Relaxed structures: Mg2AuZn3

In Mg2AuZn3, one Mg atom in 8 was replaced by Cu or Cd. All runs used one cell of 24 atoms, in which the atoms and the lattice relaxed.

Cu substituting for Mg in Mg2AuZn3 (R-3m), 1 in 8, relaxed in r2SCAN:
{"group": "R3m", "cell": {"a": 10.212, "c": 13.003}, "sites": [["Au", "3a", 0, 0, 0.0012], ["Au", "9b", 0.0065, 0.5032, 0.0023], ["Cu", "3a", 0, 0, 0.5926], ["Mg", "3a", 0, 0, 0.3765], ["Mg", "9b", 0.0021, 0.5011, 0.6268], ["Mg", "9b", 0.0158, 0.5079, 0.3726], ["Zn", "9b", 0.0838, 0.1677, 0.1661], ["Zn", "9b", 0.1668, 0.0834, 0.8339], ["Zn", "18c", 0.0001, 0.2471, 0.5041]]}

Cu substituting for Mg in Mg2AuZn3 (R-3m), 1 in 8, relaxed in PBEsol:
{"group": "R3m", "cell": {"a": 10.179, "c": 12.942}, "sites": [["Au", "3a", 0, 0, 0.0008], ["Au", "9b", 0.0067, 0.5033, 0.0022], ["Cu", "3a", 0, 0, 0.5957], ["Mg", "3a", 0, 0, 0.3771], ["Mg", "9b", 0.0019, 0.501, 0.6269], ["Mg", "9b", 0.0163, 0.5082, 0.3722], ["Zn", "9b", 0.0838, 0.1677, 0.1658], ["Zn", "9b", 0.1668, 0.0834, 0.8335], ["Zn", "18c", 0.0001, 0.247, 0.5041]]}

Cd substituting for Mg in Mg2AuZn3 (R-3m), 1 in 8, relaxed in r2SCAN:
{"group": "R3m", "cell": {"a": 10.295, "c": 13.019}, "sites": [["Au", "3a", 0, 0, 0.9985], ["Au", "9b", 0.0121, 0.5061, 0.0009], ["Cd", "3a", 0, 0, 0.6233], ["Mg", "3a", 0, 0, 0.375], ["Mg", "9b", 0.0003, 0.5002, 0.6258], ["Mg", "9b", 0.0027, 0.5013, 0.3735], ["Zn", "9b", 0.0831, 0.1662, 0.1641], ["Zn", "9b", 0.1676, 0.0838, 0.8328], ["Zn", "18c", 0.0811, 0.4137, 0.1686]]}

Cd substituting for Mg in Mg2AuZn3 (R-3m), 1 in 8, relaxed in PBEsol:
{"group": "R3m", "cell": {"a": 10.257, "c": 12.965}, "sites": [["Au", "3a", 0, 0, 0.9986], ["Au", "9b", 0.011, 0.5055, 0.0009], ["Cd", "3a", 0, 0, 0.6234], ["Mg", "3a", 0, 0, 0.3748], ["Mg", "9b", 0.0004, 0.5002, 0.626], ["Mg", "9b", 0.0033, 0.5016, 0.3733], ["Zn", "9b", 0.0831, 0.1662, 0.1644], ["Zn", "9b", 0.1676, 0.0838, 0.8329], ["Zn", "18c", 0.0813, 0.4139, 0.1685]]}
